Relaxed structures from a DFT study of these cases:
- (1-ethyl-1,4-cyclohexadiene)(ethylbenzene)ruthenium adsorbed on a full inhibitor layer of acetylacetone (enol) (bound by Hacac → C5H7O2* + ½ H2; 3.4 per nm²) on bare TiN(100)
- the reaction [C5H7O2]* + Ru(PhEt)(Et-chd) → [C5H7O2]Ru(PhEt)* + Et-chd (Ru(PhEt)(Et-chd) = (1-ethyl-1,4-cyclohexadiene)(ethylbenzene)ruthenium) at a full inhibitor layer of acetylacetone (enol) (bound by Hacac → C5H7O2* + ½ H2; 3.4 per nm²) on bare TiN(100)
- the reaction Ru(PhEt)(Et-chd) → Ru(PhEt)* + Et-chd* (Ru(PhEt)(Et-chd) = (1-ethyl-1,4-cyclohexadiene)(ethylbenzene)ruthenium) at a full inhibitor layer of acetylacetone (enol) (bound by Hacac → C5H7O2* + ½ H2; 3.4 per nm²) on bare TiN(100)
- (1-ethyl-1,4-cyclohexadiene)(ethylbenzene)ruthenium adsorbed on a full inhibitor layer of acetylacetone (enol) (bound by Hacac → C5H7O2* + ½ H2; 3.4 per nm²), less one molecule per cell, on bare TiN(100)
- the reaction [C5H7O2]* + Ru(PhEt)(Et-chd) → [C5H7O2]Ru(PhEt)* + Et-chd (Ru(PhEt)(Et-chd) = (1-ethyl-1,4-cyclohexadiene)(ethylbenzene)ruthenium) at a full inhibitor layer of acetylacetone (enol) (bound by Hacac → C5H7O2* + ½ H2; 3.4 per nm²), less one molecule per cell, on bare TiN(100)

They can include metastable forms and reference structures, such as a clean host or a free molecule. Learned potentials proposed many of the starting structures, and made any amorphous part.

A slab (C46H64N80O12RuTi80), relaxed in r2SCAN+rVV10 with the first 80 atoms held:
283
Lattice="13.3585 0 0 0 13.3585 0 0 0 32.5" pbc="T T F"
N 0 0 6
N 6.679 0 6
Ti 4.676 0.668 6
Ti 11.355 0.668 6
N 2.672 1.336 6
N 9.351 1.336 6
Ti 0.668 2.004 6
Ti 7.347 2.004 6
N 5.343 2.672 6
N 12.023 2.672 6
Ti 3.34 3.34 6
Ti 10.019 3.34 6
N 1.336 4.008 6
N 8.015 4.008 6
Ti 6.011 4.676 6
Ti 12.691 4.676 6
N 4.008 5.343 6
N 10.687 5.343 6
Ti 2.004 6.011 6
Ti 8.683 6.011 6
N 0 6.679 6
N 6.679 6.679 6
Ti 4.676 7.347 6
Ti 11.355 7.347 6
N 2.672 8.015 6
N 9.351 8.015 6
Ti 0.668 8.683 6
Ti 7.347 8.683 6
N 5.343 9.351 6
N 12.023 9.351 6
Ti 3.34 10.019 6
Ti 10.019 10.019 6
N 1.336 10.687 6
N 8.015 10.687 6
Ti 6.011 11.355 6
Ti 12.691 11.355 6
N 4.008 12.023 6
N 10.687 12.023 6
Ti 2.004 12.691 6
Ti 8.683 12.691 6
Ti 0 0 8.112
Ti 6.679 0 8.112
N 4.676 0.668 8.112
N 11.355 0.668 8.112
Ti 2.672 1.336 8.112
Ti 9.351 1.336 8.112
N 0.668 2.004 8.112
N 7.347 2.004 8.112
Ti 5.343 2.672 8.112
Ti 12.023 2.672 8.112
N 3.34 3.34 8.112
N 10.019 3.34 8.112
Ti 1.336 4.008 8.112
Ti 8.015 4.008 8.112
N 6.011 4.676 8.112
N 12.691 4.676 8.112
Ti 4.008 5.343 8.112
Ti 10.687 5.343 8.112
N 2.004 6.011 8.112
N 8.683 6.011 8.112
Ti 0 6.679 8.112
Ti 6.679 6.679 8.112
N 4.676 7.347 8.112
N 11.355 7.347 8.112
Ti 2.672 8.015 8.112
Ti 9.351 8.015 8.112
N 0.668 8.683 8.112
N 7.347 8.683 8.112
Ti 5.343 9.351 8.112
Ti 12.023 9.351 8.112
N 3.34 10.019 8.112
N 10.019 10.019 8.112
Ti 1.336 10.687 8.112
Ti 8.015 10.687 8.112
N 6.011 11.355 8.112
N 12.691 11.355 8.112
Ti 4.008 12.023 8.112
Ti 10.687 12.023 8.112
N 2.004 12.691 8.112
N 8.683 12.691 8.112
N -0.001 0.002 10.242
N 6.678 0.001 10.241
Ti 4.64 0.658 10.222
Ti 11.32 0.657 10.221
Ti 0.701 2.004 10.23
Ti 7.379 2.004 10.227
N 5.343 2.671 10.234
N 12.023 2.672 10.236
Ti 3.309 3.335 10.233
Ti 9.989 3.335 10.23
Ti 6.044 4.686 10.215
Ti 12.726 4.686 10.216
N 4.008 5.341 10.241
N 10.688 5.341 10.239
Ti 1.982 6.022 10.226
Ti 8.661 6.022 10.223
Ti 4.672 7.352 10.232
Ti 11.353 7.352 10.23
Ti 0.696 8.669 10.224
Ti 7.375 8.669 10.223
N 5.344 9.351 10.242
N 12.024 9.351 10.241
Ti 3.314 10.036 10.225
Ti 9.993 10.037 10.225
Ti 6.018 11.349 10.233
Ti 12.696 11.35 10.233
Ti 2.027 12.683 10.229
Ti 8.706 12.681 10.229
N 2.673 1.333 10.27
N 9.352 1.333 10.267
N 1.336 4.011 10.26
N 8.015 4.011 10.257
N 6.672 6.686 10.257
N 13.352 6.685 10.258
N 2.679 8.015 10.262
N 9.358 8.016 10.259
N 1.331 10.687 10.264
N 8.01 10.687 10.264
N 4.015 12.017 10.26
N 10.695 12.018 10.261
Ti 5.34 2.673 12.208
Ti 12.017 2.673 12.206
Ti 4.006 5.351 12.221
Ti 10.684 5.351 12.218
Ti 5.345 9.35 12.221
Ti 12.024 9.351 12.221
Ti 6.68 13.348 12.216
Ti 0.001 13.35 12.218
N 4.701 0.673 12.325
N 11.379 0.675 12.325
N 0.653 1.998 12.342
N 7.334 1.998 12.333
N 5.985 4.673 12.301
N 12.664 4.671 12.306
N 2.018 6.007 12.305
N 8.698 6.007 12.302
N 4.672 7.345 12.326
N 11.353 7.345 12.323
N 0.656 8.687 12.294
N 7.337 8.686 12.293
N 3.354 10.01 12.298
N 10.034 10.012 12.301
N 6.016 11.353 12.327
N 12.694 11.354 12.327
N 1.991 12.695 12.309
N 8.669 12.693 12.308
Ti 2.676 1.332 12.432
Ti 9.351 1.333 12.423
N 3.357 3.352 12.363
N 10.036 3.353 12.361
Ti 1.342 4.002 12.393
Ti 8.023 4.003 12.386
Ti 0.007 6.673 12.399
Ti 6.688 6.673 12.395
Ti 2.679 8.019 12.424
Ti 9.36 8.017 12.417
Ti 1.337 10.681 12.43
Ti 8.018 10.678 12.434
Ti 4.004 12.026 12.409
Ti 10.684 12.028 12.413
O 9.467 1.248 14.405
O 2.804 1.257 14.425
O 1.067 4.176 14.375
O 7.727 4.19 14.367
O 6.579 6.791 14.393
O 13.258 6.769 14.395
O 2.618 8.037 14.373
O 9.307 8.023 14.361
O 1.342 10.645 14.381
O 8.027 10.632 14.39
O 4.046 11.998 14.368
O 10.725 12.018 14.379
H 5.52 2.234 14.693
H 12.313 2.181 14.856
H 7.188 1.849 15.12
C 6.738 3.949 15.131
C 0.124 3.945 15.197
H 0.637 1.863 15.251
C 6.357 2.514 15.352
C 13.151 2.508 15.488
C 6.072 6.328 15.46
C 12.777 6.322 15.48
C 3.338 1.261 15.581
C 10.009 1.288 15.556
C 2.286 8.087 15.598
C 8.973 8.055 15.585
C 8.118 10.424 15.639
C 1.427 10.455 15.633
C 4.258 12.282 15.583
C 10.92 12.306 15.595
H 10.276 3.397 15.679
H 3.278 3.389 15.755
C 6.003 4.958 15.771
C 12.75 4.96 15.83
H 4.87 8.027 15.932
H 11.544 8.007 15.929
H 5.478 10.563 15.94
H 3.236 6.204 15.952
H 9.972 6.202 15.954
H 12.14 10.592 15.968
H 0.399 12.291 16.037
H 7.091 12.257 16.087
C 4.027 0.184 16.155
C 10.68 0.215 16.158
H 8.251 6.155 16.237
C 1.794 9.239 16.231
C 8.483 9.202 16.228
C 9.874 2.589 16.298
H 5.99 2.34 16.362
C 3.159 2.515 16.398
H 8.818 2.825 16.441
H 1.539 6.237 16.372
C 2.459 6.825 16.398
C 9.141 6.778 16.36
C 5.569 7.352 16.432
C 12.262 7.357 16.435
H 12.816 2.361 16.515
C 4.708 11.144 16.452
C 11.368 11.174 16.474
C 1.138 11.642 16.51
C 7.833 11.597 16.538
H 5.365 4.662 16.596
H 3.859 10.471 16.604
H 10.521 10.498 16.626
H 2.048 12.235 16.631
H 12.151 4.681 16.689
H 6.421 7.962 16.742
H 13.104 7.993 16.72
H 8.743 12.187 16.669
H 2.142 2.556 16.797
H 4.345 0.315 17.182
H 10.995 0.355 17.185
H 3.853 2.556 17.239
H 10.379 2.577 17.264
H 5.102 6.91 17.309
H 11.814 6.925 17.327
H 8.393 9.146 17.307
H 1.705 9.192 17.311
H 2.694 7.034 17.442
H 9.291 6.959 17.425
H 5.071 11.478 17.422
H 11.728 11.513 17.444
H 0.795 11.345 17.501
H 7.496 11.272 17.522
H 8.195 1.089 18.053
H 7.782 3.535 18.393
H 7.185 5.665 18.414
C 7.32 1.426 18.595
C 7.059 2.818 18.76
H 4.836 5.041 18.921
H 6.556 12.792 18.978
C 6.371 0.496 19.079
C 5.907 3.283 19.434
C 6.826 5.673 19.445
C 5.628 4.752 19.625
H 6.554 6.702 19.687
C 5.238 0.942 19.789
C 5.01 2.329 19.993
H 7.649 5.375 20.097
H 4.555 0.217 20.217
H 4.129 2.666 20.527
H 5.2 4.884 20.623
H 8.701 12.226 20.728
Ru 7.048 1.836 20.763
H 9.482 3.213 21.029
H 10.107 0.837 21.415
H 7.137 11.965 21.493
C 8.857 2.576 21.647
C 8.15 12.342 21.669
C 8.087 0.439 22.039
C 9.377 1.238 22.123
C 7.74 3.113 22.34
H 7.498 4.169 22.267
H 8.888 10.458 22.478
C 6.98 0.984 22.742
C 8.83 11.511 22.76
H 9.846 11.865 22.944
H 6.124 0.355 22.971
H 9.85 1.249 23.121
C 7.188 2.287 23.484
H 8.278 11.583 23.699
H 6.231 2.691 23.818
H 7.848 2.218 24.365

A slab (C46H64N80O12RuTi80), relaxed in r2SCAN+rVV10 with the first 80 atoms held:
283
Lattice="13.3585 0 0 0 13.3585 0 0 0 32.5" pbc="T T F"
N 0 0 6
N 6.679 0 6
Ti 4.676 0.668 6
Ti 11.355 0.668 6
N 2.672 1.336 6
N 9.351 1.336 6
Ti 0.668 2.004 6
Ti 7.347 2.004 6
N 5.343 2.672 6
N 12.023 2.672 6
Ti 3.34 3.34 6
Ti 10.019 3.34 6
N 1.336 4.008 6
N 8.015 4.008 6
Ti 6.011 4.676 6
Ti 12.691 4.676 6
N 4.008 5.343 6
N 10.687 5.343 6
Ti 2.004 6.011 6
Ti 8.683 6.011 6
N 0 6.679 6
N 6.679 6.679 6
Ti 4.676 7.347 6
Ti 11.355 7.347 6
N 2.672 8.015 6
N 9.351 8.015 6
Ti 0.668 8.683 6
Ti 7.347 8.683 6
N 5.343 9.351 6
N 12.023 9.351 6
Ti 3.34 10.019 6
Ti 10.019 10.019 6
N 1.336 10.687 6
N 8.015 10.687 6
Ti 6.011 11.355 6
Ti 12.691 11.355 6
N 4.008 12.023 6
N 10.687 12.023 6
Ti 2.004 12.691 6
Ti 8.683 12.691 6
Ti 0 0 8.112
Ti 6.679 0 8.112
N 4.676 0.668 8.112
N 11.355 0.668 8.112
Ti 2.672 1.336 8.112
Ti 9.351 1.336 8.112
N 0.668 2.004 8.112
N 7.347 2.004 8.112
Ti 5.343 2.672 8.112
Ti 12.023 2.672 8.112
N 3.34 3.34 8.112
N 10.019 3.34 8.112
Ti 1.336 4.008 8.112
Ti 8.015 4.008 8.112
N 6.011 4.676 8.112
N 12.691 4.676 8.112
Ti 4.008 5.343 8.112
Ti 10.687 5.343 8.112
N 2.004 6.011 8.112
N 8.683 6.011 8.112
Ti 0 6.679 8.112
Ti 6.679 6.679 8.112
N 4.676 7.347 8.112
N 11.355 7.347 8.112
Ti 2.672 8.015 8.112
Ti 9.351 8.015 8.112
N 0.668 8.683 8.112
N 7.347 8.683 8.112
Ti 5.343 9.351 8.112
Ti 12.023 9.351 8.112
N 3.34 10.019 8.112
N 10.019 10.019 8.112
Ti 1.336 10.687 8.112
Ti 8.015 10.687 8.112
N 6.011 11.355 8.112
N 12.691 11.355 8.112
Ti 4.008 12.023 8.112
Ti 10.687 12.023 8.112
N 2.004 12.691 8.112
N 8.683 12.691 8.112
N -0.001 0.002 10.243
N 6.678 0.002 10.24
Ti 4.639 0.658 10.22
Ti 11.32 0.657 10.221
Ti 0.702 2.004 10.231
Ti 7.379 2.004 10.227
N 5.343 2.672 10.235
N 12.023 2.672 10.238
Ti 3.308 3.335 10.231
Ti 9.988 3.337 10.229
Ti 6.046 4.687 10.215
Ti 12.726 4.686 10.217
N 4.008 5.341 10.24
N 10.688 5.341 10.24
Ti 1.981 6.022 10.225
Ti 8.66 6.023 10.225
Ti 4.672 7.352 10.231
Ti 11.352 7.352 10.231
Ti 0.695 8.668 10.224
Ti 7.375 8.668 10.224
N 5.344 9.351 10.241
N 12.023 9.351 10.242
Ti 3.312 10.035 10.223
Ti 9.993 10.037 10.226
Ti 6.017 11.349 10.231
Ti 12.696 11.35 10.234
Ti 2.025 12.684 10.228
Ti 8.706 12.681 10.227
N 2.672 1.333 10.271
N 9.352 1.333 10.265
N 1.336 4.011 10.26
N 8.015 4.011 10.259
N 6.672 6.686 10.258
N 13.351 6.685 10.26
N 2.678 8.015 10.261
N 9.358 8.016 10.261
N 1.33 10.687 10.264
N 8.01 10.687 10.263
N 4.014 12.017 10.257
N 10.695 12.018 10.262
Ti 5.34 2.674 12.205
Ti 12.018 2.674 12.206
Ti 4.006 5.352 12.218
Ti 10.684 5.352 12.218
Ti 5.345 9.349 12.22
Ti 12.024 9.35 12.222
Ti 6.679 13.349 12.215
Ti 0.001 13.352 12.22
N 4.702 0.674 12.321
N 11.379 0.676 12.325
N 0.654 1.998 12.348
N 7.331 1.998 12.339
N 5.984 4.673 12.305
N 12.664 4.67 12.312
N 2.018 6.009 12.301
N 8.698 6.008 12.304
N 4.672 7.345 12.326
N 11.352 7.345 12.326
N 0.656 8.686 12.295
N 7.335 8.687 12.294
N 3.353 10.01 12.295
N 10.033 10.013 12.3
N 6.015 11.353 12.325
N 12.693 11.355 12.329
N 1.99 12.695 12.308
N 8.667 12.693 12.304
Ti 2.68 1.331 12.433
Ti 9.347 1.333 12.416
N 3.358 3.351 12.36
N 10.035 3.352 12.359
Ti 1.345 4.002 12.393
Ti 8.021 4.005 12.39
Ti 0.006 6.672 12.401
Ti 6.686 6.673 12.398
Ti 2.678 8.019 12.424
Ti 9.358 8.019 12.421
Ti 1.335 10.681 12.43
Ti 8.015 10.68 12.431
Ti 4.002 12.023 12.399
Ti 10.683 12.027 12.413
O 2.845 1.244 14.43
O 9.476 1.226 14.394
O 1.11 4.18 14.373
O 7.742 4.183 14.369
O 6.579 6.773 14.397
O 13.267 6.754 14.397
O 2.625 8.04 14.372
O 9.305 8.039 14.367
O 1.346 10.646 14.381
O 8.028 10.642 14.384
O 4.039 11.998 14.351
O 10.724 12.004 14.386
H 5.673 2.161 14.798
H 12.459 2.138 14.933
C 0.205 3.943 15.234
C 6.794 3.947 15.186
H 0.787 1.885 15.324
H 7.336 1.873 15.281
C 10.097 1.32 15.502
C 6.471 2.508 15.47
H 10.536 3.397 15.487
C 6.104 6.325 15.485
C 12.821 6.312 15.499
C 3.407 1.253 15.573
C 13.283 2.505 15.559
C 2.315 8.101 15.602
C 8.994 8.091 15.596
C 1.456 10.468 15.633
C 8.144 10.461 15.635
C 4.299 12.267 15.56
C 10.96 12.325 15.588
H 3.361 3.383 15.721
C 6.066 4.959 15.826
H 5.524 10.543 15.842
C 12.832 4.956 15.873
H 11.59 8 15.946
H 3.288 6.231 15.968
H 9.994 6.237 15.979
H 4.907 8.027 15.961
H 12.175 10.612 15.986
H 0.459 12.323 16.031
C 4.097 0.171 16.14
C 10.768 0.256 16.118
H 7.114 12.293 16.051
C 10.068 2.669 16.157
C 8.519 9.247 16.235
C 1.833 9.257 16.234
H 9.04 3.004 16.28
H 8.276 6.2 16.279
C 3.256 2.518 16.379
H 1.59 6.246 16.383
C 2.503 6.845 16.409
C 9.168 6.822 16.385
C 4.771 11.113 16.392
H 6.084 2.362 16.478
C 5.615 7.358 16.455
C 12.308 7.35 16.452
C 11.41 11.21 16.486
C 1.184 11.661 16.507
C 7.872 11.656 16.51
H 12.959 2.365 16.591
H 3.925 10.438 16.555
H 2.105 12.236 16.634
H 8.78 12.259 16.598
H 5.451 4.676 16.673
H 6.471 7.973 16.746
H 13.15 7.986 16.737
H 10.561 10.543 16.659
H 2.253 2.568 16.809
H 12.262 4.682 16.752
H 11.128 0.427 17.126
H 10.571 2.681 17.123
H 4.435 0.294 17.163
H 3.973 2.574 17.198
H 5.164 6.922 17.343
H 11.86 6.92 17.346
H 1.764 9.22 17.316
H 8.446 9.204 17.316
H 9.328 7.016 17.446
H 5.165 11.421 17.357
H 11.782 11.569 17.445
H 2.733 7.062 17.453
H 0.832 11.37 17.497
H 7.557 11.367 17.513
H 7.604 0.999 17.733
H 7.427 3.482 17.974
H 7.155 5.614 18.369
C 8.043 1.487 18.596
C 7.931 2.903 18.737
H 5.829 12.689 18.936
H 4.685 1.582 19.075
H 8.868 13.005 19.394
C 8.769 0.716 19.535
C 7.174 5.701 19.456
H 9.31 5.481 19.622
H 4.338 10.732 19.56
H 3.449 12.261 19.567
H 7.156 6.765 19.699
H 6.263 5.24 19.847
C 8.483 3.545 19.862
C 5.569 12.486 19.981
C 4.984 1.605 20.12
C 8.405 5.036 20.056
C 4.255 11.704 20.052
H 4.308 3.623 20.448
H 6.38 11.875 20.392
Ru 7.077 1.875 20.534
C 5.492 0.427 20.73
C 9.263 1.331 20.696
C 9.078 2.735 20.87
C 4.495 2.715 21.026
H 8.455 5.243 21.129
H 3.964 11.53 21.09
H 9.773 0.753 21.455
H 3.572 2.484 21.587
H 9.427 3.207 21.781
C 5.736 2.872 21.881
C 5.471 0.416 22.248
H 6.034 3.853 22.238
C 6.232 1.699 22.505
H 6.033 12.914 22.621
H 4.464 0.376 22.698
H 6.916 1.768 23.344

A slab (C30H42N80O12Ti80), relaxed in r2SCAN+rVV10 with the first 80 atoms held:
244
Lattice="13.3585 0 0 0 13.3585 0 0 0 25" pbc="T T F"
N 0 0 6
N 6.679 0 6
Ti 4.676 0.668 6
Ti 11.355 0.668 6
N 2.672 1.336 6
N 9.351 1.336 6
Ti 0.668 2.004 6
Ti 7.347 2.004 6
N 5.343 2.672 6
N 12.023 2.672 6
Ti 3.34 3.34 6
Ti 10.019 3.34 6
N 1.336 4.008 6
N 8.015 4.008 6
Ti 6.011 4.676 6
Ti 12.691 4.676 6
N 4.008 5.343 6
N 10.687 5.343 6
Ti 2.004 6.011 6
Ti 8.683 6.011 6
N 0 6.679 6
N 6.679 6.679 6
Ti 4.676 7.347 6
Ti 11.355 7.347 6
N 2.672 8.015 6
N 9.351 8.015 6
Ti 0.668 8.683 6
Ti 7.347 8.683 6
N 5.343 9.351 6
N 12.023 9.351 6
Ti 3.34 10.019 6
Ti 10.019 10.019 6
N 1.336 10.687 6
N 8.015 10.687 6
Ti 6.011 11.355 6
Ti 12.691 11.355 6
N 4.008 12.023 6
N 10.687 12.023 6
Ti 2.004 12.691 6
Ti 8.683 12.691 6
Ti 0 0 8.112
Ti 6.679 0 8.112
N 4.676 0.668 8.112
N 11.355 0.668 8.112
Ti 2.672 1.336 8.112
Ti 9.351 1.336 8.112
N 0.668 2.004 8.112
N 7.347 2.004 8.112
Ti 5.343 2.672 8.112
Ti 12.023 2.672 8.112
N 3.34 3.34 8.112
N 10.019 3.34 8.112
Ti 1.336 4.008 8.112
Ti 8.015 4.008 8.112
N 6.011 4.676 8.112
N 12.691 4.676 8.112
Ti 4.008 5.343 8.112
Ti 10.687 5.343 8.112
N 2.004 6.011 8.112
N 8.683 6.011 8.112
Ti 0 6.679 8.112
Ti 6.679 6.679 8.112
N 4.676 7.347 8.112
N 11.355 7.347 8.112
Ti 2.672 8.015 8.112
Ti 9.351 8.015 8.112
N 0.668 8.683 8.112
N 7.347 8.683 8.112
Ti 5.343 9.351 8.112
Ti 12.023 9.351 8.112
N 3.34 10.019 8.112
N 10.019 10.019 8.112
Ti 1.336 10.687 8.112
Ti 8.015 10.687 8.112
N 6.011 11.355 8.112
N 12.691 11.355 8.112
Ti 4.008 12.023 8.112
Ti 10.687 12.023 8.112
N 2.004 12.691 8.112
N 8.683 12.691 8.112
N -0.001 0.002 10.241
N 6.678 0.002 10.241
Ti 4.64 0.658 10.221
Ti 11.319 0.658 10.22
Ti 0.701 2.004 10.229
Ti 7.38 2.004 10.229
N 5.343 2.672 10.237
N 12.022 2.672 10.236
Ti 3.309 3.335 10.232
Ti 9.988 3.335 10.232
Ti 6.046 4.686 10.216
Ti 12.725 4.686 10.216
N 4.009 5.341 10.242
N 10.688 5.341 10.241
Ti 1.982 6.022 10.225
Ti 8.661 6.022 10.225
Ti 4.671 7.352 10.231
Ti 11.351 7.352 10.231
Ti 0.696 8.668 10.223
Ti 7.375 8.668 10.223
N 5.344 9.351 10.241
N 12.023 9.351 10.241
Ti 3.313 10.036 10.224
Ti 9.992 10.036 10.224
Ti 6.017 11.349 10.232
Ti 12.696 11.349 10.232
Ti 2.027 12.683 10.229
Ti 8.706 12.684 10.228
N 2.673 1.333 10.269
N 9.352 1.333 10.268
N 1.336 4.011 10.259
N 8.015 4.011 10.259
N 6.672 6.686 10.257
N 13.351 6.685 10.258
N 2.678 8.015 10.262
N 9.358 8.016 10.261
N 1.33 10.687 10.263
N 8.01 10.687 10.263
N 4.015 12.017 10.26
N 10.694 12.017 10.26
Ti 5.339 2.673 12.207
Ti 12.018 2.674 12.206
Ti 4.006 5.351 12.221
Ti 10.685 5.351 12.22
Ti 5.345 9.35 12.221
Ti 12.024 9.35 12.221
Ti 0 13.35 12.217
Ti 6.68 13.35 12.217
N 4.701 0.674 12.325
N 11.38 0.675 12.324
N 0.653 1.997 12.342
N 7.333 1.998 12.343
N 5.986 4.672 12.306
N 12.665 4.671 12.306
N 2.019 6.007 12.304
N 8.698 6.008 12.303
N 4.672 7.345 12.327
N 11.351 7.345 12.327
N 0.655 8.686 12.294
N 7.335 8.687 12.293
N 3.353 10.01 12.298
N 10.033 10.011 12.298
N 6.015 11.354 12.325
N 12.694 11.354 12.325
N 1.99 12.695 12.307
N 8.67 12.695 12.307
Ti 2.675 1.331 12.428
Ti 9.355 1.331 12.427
N 3.357 3.352 12.362
N 10.036 3.352 12.362
Ti 1.343 4.002 12.389
Ti 8.022 4.002 12.39
Ti 0.007 6.672 12.397
Ti 6.687 6.673 12.394
Ti 2.678 8.019 12.424
Ti 9.357 8.019 12.424
Ti 1.336 10.681 12.428
Ti 8.016 10.682 12.428
Ti 4.004 12.025 12.407
Ti 10.683 12.025 12.407
O 2.811 1.246 14.419
O 9.49 1.246 14.42
O 1.076 4.175 14.373
O 7.753 4.179 14.375
O 6.585 6.774 14.39
O 13.261 6.767 14.393
O 2.614 8.039 14.373
O 9.295 8.039 14.373
O 1.341 10.646 14.378
O 8.021 10.647 14.378
O 4.048 11.997 14.369
O 10.725 12.001 14.368
H 5.627 2.176 14.88
H 12.295 2.178 14.879
H 0.639 1.855 15.198
H 7.325 1.866 15.227
C 0.124 3.937 15.182
C 6.8 3.944 15.184
C 6.484 2.507 15.485
C 13.163 2.498 15.474
C 6.088 6.319 15.465
C 12.769 6.31 15.47
C 3.361 1.266 15.567
C 10.039 1.266 15.567
C 2.28 8.089 15.597
C 8.96 8.089 15.596
C 1.427 10.458 15.631
C 8.107 10.459 15.63
C 4.267 12.282 15.582
C 10.946 12.283 15.582
H 3.388 3.395 15.706
H 9.965 3.396 15.694
C 12.735 4.945 15.807
C 6.05 4.955 15.803
H 4.847 7.995 15.922
H 11.528 7.984 15.931
H 5.481 10.56 15.939
H 12.159 10.56 15.932
H 3.231 6.206 15.954
H 9.901 6.201 15.951
H 0.397 12.292 16.039
H 7.084 12.296 16.037
C 4.048 0.191 16.147
C 10.726 0.191 16.148
C 1.789 9.241 16.23
C 8.468 9.241 16.229
C 3.201 2.538 16.357
C 9.875 2.537 16.361
H 1.532 6.237 16.365
H 8.205 6.244 16.375
C 2.451 6.826 16.396
C 9.129 6.826 16.397
C 5.571 7.349 16.423
C 12.252 7.337 16.431
C 11.391 11.141 16.447
H 12.873 2.343 16.514
H 6.18 2.361 16.522
C 4.713 11.143 16.452
C 7.826 11.649 16.506
C 1.146 11.65 16.504
H 5.435 4.671 16.649
H 3.862 10.472 16.602
H 10.54 10.469 16.594
H 2.055 12.248 16.604
H 8.738 12.242 16.615
H 2.17 2.634 16.704
H 12.122 4.659 16.653
H 6.411 7.99 16.704
H 13.091 7.977 16.715
H 8.872 2.578 16.795
H 4.37 0.324 17.173
H 11.049 0.324 17.174
H 3.861 2.571 17.223
H 10.597 2.608 17.174
H 5.13 6.912 17.316
H 11.811 6.896 17.322
H 1.699 9.195 17.309
H 8.378 9.194 17.308
H 2.681 7.034 17.442
H 9.367 7.036 17.44
H 5.079 11.474 17.422
H 11.756 11.466 17.419
H 0.821 11.358 17.503
H 7.492 11.356 17.501
